Relaxed structures: Fm-3m Li2O(111) on Fm-3m HfO2(111)

4 cells of Li2O(111) on 3 of HfO2(111), with [1-10] along [1-21]; the film is strained by −4.4% and −4.4% in the plane and +2.3% along its normal. The learned potential PET-MAD placed the film on the substrate, for up to three pairs of terminations. DFT then relaxed up to 6 Å on each side of the interface, with the rest of the substrate held and the rest of the film rigid, and the same atoms of each slab alone.

The interface (21 Hf, 56 Li and 70 O atoms), relaxed in r2SCAN+rVV10:
147
Lattice="0 6.1702 0 -5.3435 -3.0851 0 0 0 51.84" pbc="T T F"
O -5.342 -1.029 6.617
O -3.56 2.056 6.617
O -1.779 5.141 6.617
Hf -3.565 -0.006 7.415
Hf -1.784 3.079 7.415
Hf -0.003 6.164 7.415
O -5.343 1.027 8.148
O -1.78 1.027 8.148
O -3.561 4.112 8.148
O -3.562 -0.002 9.549
O -1.781 3.083 9.549
O 0 6.168 9.549
Hf -3.568 -2.059 10.291
Hf -1.787 1.026 10.291
Hf -0.006 4.111 10.291
O -3.563 2.055 11.019
O 0 2.055 11.019
O -1.782 5.14 11.019
O -3.562 -2.057 12.487
O -1.781 1.028 12.487
O 0 4.114 12.487
Hf -1.781 -1.028 13.214
Hf -3.562 2.057 13.214
Hf 0 2.057 13.214
O -3.562 0 13.941
O 0 0 13.941
O -1.781 3.085 13.941
O -1.781 -1.028 15.395
O -3.562 2.057 15.395
O 0 2.057 15.395
Hf -3.562 0 16.122
Hf 0 0 16.122
Hf -1.781 3.085 16.122
O -3.562 -2.057 16.85
O -1.781 1.028 16.85
O 0 4.114 16.85
O -3.562 0 18.304
O 0 0 18.304
O -1.781 3.085 18.304
Hf -3.562 -2.057 19.031
Hf -1.781 1.028 19.031
Hf 0 4.114 19.031
O -1.781 -1.028 19.758
O -3.562 2.057 19.758
O 0 2.057 19.758
O -1.784 1.024 21.228
O -3.558 4.113 21.228
O -0.002 4.118 21.228
Hf -1.781 -1.028 21.95
Hf -3.562 2.057 21.96
Hf 0 2.057 21.963
O -5.339 -3.075 22.698
O -3.573 -0.001 22.696
O -1.775 3.076 22.697
O -5.343 -1.027 24.127
O -1.783 -1.029 24.075
O -3.561 2.055 24.1
Hf -3.554 -0.002 24.831
Hf -1.783 3.094 24.831
Hf -0.006 6.164 24.834
O -1.8 0.992 25.614
O -3.522 4.112 25.614
O -0.021 4.151 25.615
Li -2.576 0.552 27.782
Li -0.005 2.049 27.835
Li -2.765 3.655 27.78
Li -0.015 5.024 27.777
O -4.41 0.479 28.466
O -1.786 2.103 28.468
O -4.505 3.564 28.465
O -1.785 5.134 28.475
Li -3.567 2.049 29.131
Li -3.554 -1.029 29.153
Li -0.895 0.491 29.154
Li -0.908 3.599 29.154
Li -4.45 0.505 30.489
Li -1.788 2.056 30.489
Li -4.462 3.586 30.489
Li -1.786 5.134 30.496
O -3.567 -1.04 31.17
O -0.898 0.508 31.17
O -3.567 2.049 31.169
O -0.892 3.593 31.17
Li -2.677 0.507 31.849
Li -0.005 2.049 31.847
Li -2.677 3.591 31.849
Li -0.004 5.134 31.85
Li -3.567 -1.036 33.187
Li -0.895 0.506 33.187
Li -3.567 2.049 33.187
Li -0.895 3.591 33.187
O -2.676 0.507 33.869
O -0.004 2.049 33.869
O -2.676 3.592 33.869
O -0.004 5.134 33.869
Li -4.457 0.506 34.548
Li -1.785 2.049 34.548
Li -4.457 3.591 34.548
Li -1.785 5.134 34.548
Li -2.677 0.506 35.884
Li -0.005 2.049 35.884
Li -2.677 3.591 35.884
Li -0.005 5.134 35.884
O -4.457 0.507 36.566
O -1.786 2.049 36.566
O -4.457 3.592 36.566
O -1.786 5.134 36.566
Li -3.566 -1.036 37.245
Li -0.895 0.506 37.245
Li -3.566 2.049 37.245
Li -0.895 3.592 37.245
Li -4.458 0.506 38.581
Li -1.786 2.049 38.581
Li -4.458 3.591 38.581
Li -1.786 5.134 38.581
O -3.567 -1.036 39.263
O -0.895 0.507 39.263
O -3.567 2.049 39.263
O -0.895 3.592 39.263
Li -2.676 0.506 39.942
Li -0.004 2.049 39.942
Li -2.676 3.591 39.942
Li -0.004 5.134 39.942
Li -3.567 -1.038 41.259
Li -0.895 0.504 41.259
Li -3.567 2.047 41.259
Li -0.895 3.589 41.259
O -2.673 0.504 41.923
O -0.001 2.047 41.923
O -2.673 3.59 41.923
O -0.001 5.132 41.923
Li -4.457 0.503 42.605
Li -1.785 2.046 42.605
Li -4.457 3.588 42.605
Li -1.785 5.131 42.605
Li -2.675 0.504 43.932
Li -0.003 2.046 43.932
Li -2.675 3.589 43.932
Li -0.003 5.131 43.932
O -4.456 0.504 44.61
O -1.784 2.047 44.61
O -4.456 3.589 44.61
O -1.784 5.132 44.61
Li -3.566 -1.04 45.274
Li -0.894 0.503 45.274
Li -3.566 2.045 45.274
Li -0.894 3.588 45.274

The strained slab of Fm-3m Li2O(111) alone (56 Li and 28 O atoms), relaxed in r2SCAN+rVV10:
84
Lattice="0 6.1702 0 -5.3435 -3.0851 0 0 0 30.72" pbc="T T F"
Li -2.675 0.506 6.616
Li -0.004 2.049 6.616
Li -2.676 3.592 6.616
Li -0.004 5.134 6.616
O -4.457 0.506 7.278
O -1.785 2.049 7.279
O -4.457 3.591 7.279
O -1.785 5.134 7.279
Li -3.566 -1.036 7.961
Li -0.894 0.507 7.961
Li -3.566 2.049 7.96
Li -0.894 3.591 7.96
Li -4.456 0.507 9.299
Li -1.785 2.049 9.299
Li -4.456 3.592 9.299
Li -1.785 5.134 9.298
O -3.566 -1.036 9.977
O -0.894 0.507 9.977
O -3.566 2.049 9.977
O -0.894 3.592 9.977
Li -2.675 0.507 10.656
Li -0.004 2.049 10.656
Li -2.675 3.592 10.656
Li -0.004 5.135 10.656
Li -3.566 -1.036 11.983
Li -0.894 0.507 11.983
Li -3.566 2.049 11.983
Li -0.894 3.592 11.983
O -2.675 0.507 12.666
O -0.003 2.05 12.666
O -2.675 3.592 12.666
O -0.003 5.135 12.666
Li -4.456 0.507 13.345
Li -1.784 2.05 13.345
Li -4.456 3.592 13.345
Li -1.784 5.135 13.345
Li -2.675 0.507 14.68
Li -0.004 2.049 14.68
Li -2.675 3.592 14.68
Li -0.004 5.135 14.68
O -4.456 0.507 15.362
O -1.784 2.05 15.362
O -4.456 3.592 15.362
O -1.784 5.135 15.362
Li -3.565 -1.036 16.041
Li -0.893 0.507 16.041
Li -3.565 2.05 16.041
Li -0.893 3.592 16.041
Li -4.457 0.507 17.377
Li -1.785 2.049 17.377
Li -4.457 3.592 17.377
Li -1.785 5.135 17.377
O -3.566 -1.035 18.059
O -0.894 0.507 18.059
O -3.566 2.05 18.059
O -0.894 3.592 18.059
Li -2.675 0.507 18.738
Li -0.003 2.05 18.738
Li -2.675 3.592 18.738
Li -0.003 5.135 18.738
Li -3.566 -1.038 20.055
Li -0.894 0.505 20.055
Li -3.566 2.047 20.055
Li -0.894 3.59 20.055
O -2.671 0.505 20.72
O 0 2.048 20.72
O -2.671 3.59 20.72
O 0 5.133 20.72
Li -4.456 0.504 21.402
Li -1.784 2.047 21.402
Li -4.456 3.589 21.402
Li -1.784 5.132 21.402
Li -2.673 0.504 22.728
Li -0.002 2.047 22.728
Li -2.673 3.59 22.728
Li -0.002 5.132 22.728
O -4.454 0.505 23.407
O -1.783 2.047 23.407
O -4.454 3.59 23.407
O -1.783 5.133 23.407
Li -3.565 -1.039 24.07
Li -0.893 0.503 24.07
Li -3.565 2.046 24.07
Li -0.893 3.588 24.07
